Relaxed surfaces of Ta3Cu2 (I4/mmm)

Miller indices refer to the conventional cell with roughly a = 3.3 Å, c = 14.7 Å. A slab's termination, or an adsorbate's site, needn't be the most stable one. Unless it was free, the lattice is the bulk crystal's, which may come from another functional.

A (001) slab (4 Cu and 6 Ta atoms), relaxed in r2SCAN:
10
Lattice="3.2603 0 0 0 3.2603 0 0 0 28.3059" pbc="T T F"
Cu 0 0 7.54
Ta 1.63 1.63 8.911
Ta 0 0 10.498
Ta 1.63 1.63 12.09
Cu 0 0 13.541
Cu 1.63 1.63 14.765
Ta 0 0 16.216
Ta 1.63 1.63 17.808
Ta 0 0 19.395
Cu 1.63 1.63 20.766

A (001) slab with H added as an adsorbate (16 Cu, 1 H and 24 Ta atoms), relaxed in r2SCAN with the first 20 atoms held:
41
Lattice="6.5207 0 0 0 6.5207 0 0 0 28.3059" pbc="T T F"
Cu 0 0 6.29
Cu 3.26 0 6.29
Cu 0 3.26 6.29
Cu 3.26 3.26 6.29
Ta 1.63 1.63 7.661
Ta 4.891 1.63 7.661
Ta 1.63 4.891 7.661
Ta 4.891 4.891 7.661
Ta 0 0 9.248
Ta 3.26 0 9.248
Ta 0 3.26 9.248
Ta 3.26 3.26 9.248
Ta 1.63 1.63 10.84
Ta 4.891 1.63 10.84
Ta 1.63 4.891 10.84
Ta 4.891 4.891 10.84
Cu 0 0 12.291
Cu 3.26 0 12.291
Cu 0 3.26 12.291
Cu 3.26 3.26 12.291
Cu 1.629 1.63 13.52
Cu 4.892 1.63 13.52
Cu 1.627 4.891 13.514
Cu 4.894 4.891 13.514
Ta 0 -0.001 14.971
Ta 0 3.261 14.971
Ta 3.26 3.269 14.964
Ta 3.26 6.512 14.964
Ta 1.64 1.63 16.559
Ta 4.881 1.63 16.559
Ta 1.613 4.891 16.557
Ta 4.908 4.891 16.557
Ta 3.26 3.304 18.119
Ta 3.26 6.477 18.119
Ta 0 0.101 18.206
Ta 0 3.159 18.206
Cu 1.52 4.891 19.488
Cu 5 4.891 19.488
Cu 1.848 1.63 19.566
Cu 4.673 1.63 19.566
H 0 1.63 19.659

A (001) slab with H added as an adsorbate (16 Cu, 1 H and 24 Ta atoms), relaxed in r2SCAN with the first 20 atoms held:
41
Lattice="6.5207 0 0 0 6.5207 0 0 0 28.3059" pbc="T T F"
Cu 0 0 6.29
Cu 3.26 0 6.29
Cu 0 3.26 6.29
Cu 3.26 3.26 6.29
Ta 1.63 1.63 7.661
Ta 4.891 1.63 7.661
Ta 1.63 4.891 7.661
Ta 4.891 4.891 7.661
Ta 0 0 9.248
Ta 3.26 0 9.248
Ta 0 3.26 9.248
Ta 3.26 3.26 9.248
Ta 1.63 1.63 10.84
Ta 4.891 1.63 10.84
Ta 1.63 4.891 10.84
Ta 4.891 4.891 10.84
Cu 0 0 12.291
Cu 3.26 0 12.291
Cu 0 3.26 12.291
Cu 3.26 3.26 12.291
Cu 1.631 1.631 13.514
Cu 4.894 1.633 13.516
Cu 1.633 4.894 13.516
Cu 4.891 4.891 13.514
Ta 0.009 0.009 14.956
Ta 3.266 0.007 14.969
Ta 0.007 3.266 14.969
Ta 3.252 3.252 14.959
Ta 4.885 4.885 16.52
Ta 1.624 1.624 16.588
Ta 4.905 1.632 16.562
Ta 1.632 4.905 16.562
Ta 3.256 3.256 18.138
Ta 6.488 3.331 18.136
Ta 3.331 6.488 18.136
Ta 6.479 6.479 18.236
Cu 1.617 1.617 19.467
Cu 4.853 1.691 19.543
Cu 1.691 4.853 19.543
Cu 4.794 4.794 19.603
H 0.511 0.511 20.055

A (001) slab with H added as an adsorbate (16 Cu, 1 H and 24 Ta atoms), relaxed in r2SCAN with the first 20 atoms held:
41
Lattice="6.5207 0 0 0 6.5207 0 0 0 28.3059" pbc="T T F"
Cu 0 0 6.29
Cu 3.26 0 6.29
Cu 0 3.26 6.29
Cu 3.26 3.26 6.29
Ta 1.63 1.63 7.661
Ta 4.891 1.63 7.661
Ta 1.63 4.891 7.661
Ta 4.891 4.891 7.661
Ta 0 0 9.248
Ta 3.26 0 9.248
Ta 0 3.26 9.248
Ta 3.26 3.26 9.248
Ta 1.63 1.63 10.84
Ta 4.891 1.63 10.84
Ta 1.63 4.891 10.84
Ta 4.891 4.891 10.84
Cu 0 0 12.291
Cu 3.26 0 12.291
Cu 0 3.26 12.291
Cu 3.26 3.26 12.291
Cu 1.632 1.632 13.516
Cu 4.889 1.632 13.516
Cu 1.632 4.889 13.516
Cu 4.889 4.889 13.516
Ta 0 0 14.949
Ta 3.26 0 14.973
Ta 0 3.26 14.973
Ta 3.26 3.26 14.964
Ta 1.63 1.63 16.56
Ta 4.891 1.63 16.56
Ta 1.63 4.891 16.56
Ta 4.891 4.891 16.56
Ta 3.26 0 18.122
Ta 0 3.26 18.122
Ta 0 0 18.17
Ta 3.26 3.26 18.197
Cu 1.612 1.612 19.546
Cu 4.908 1.612 19.546
Cu 1.612 4.908 19.546
Cu 4.908 4.908 19.546
H 0 0 20.114
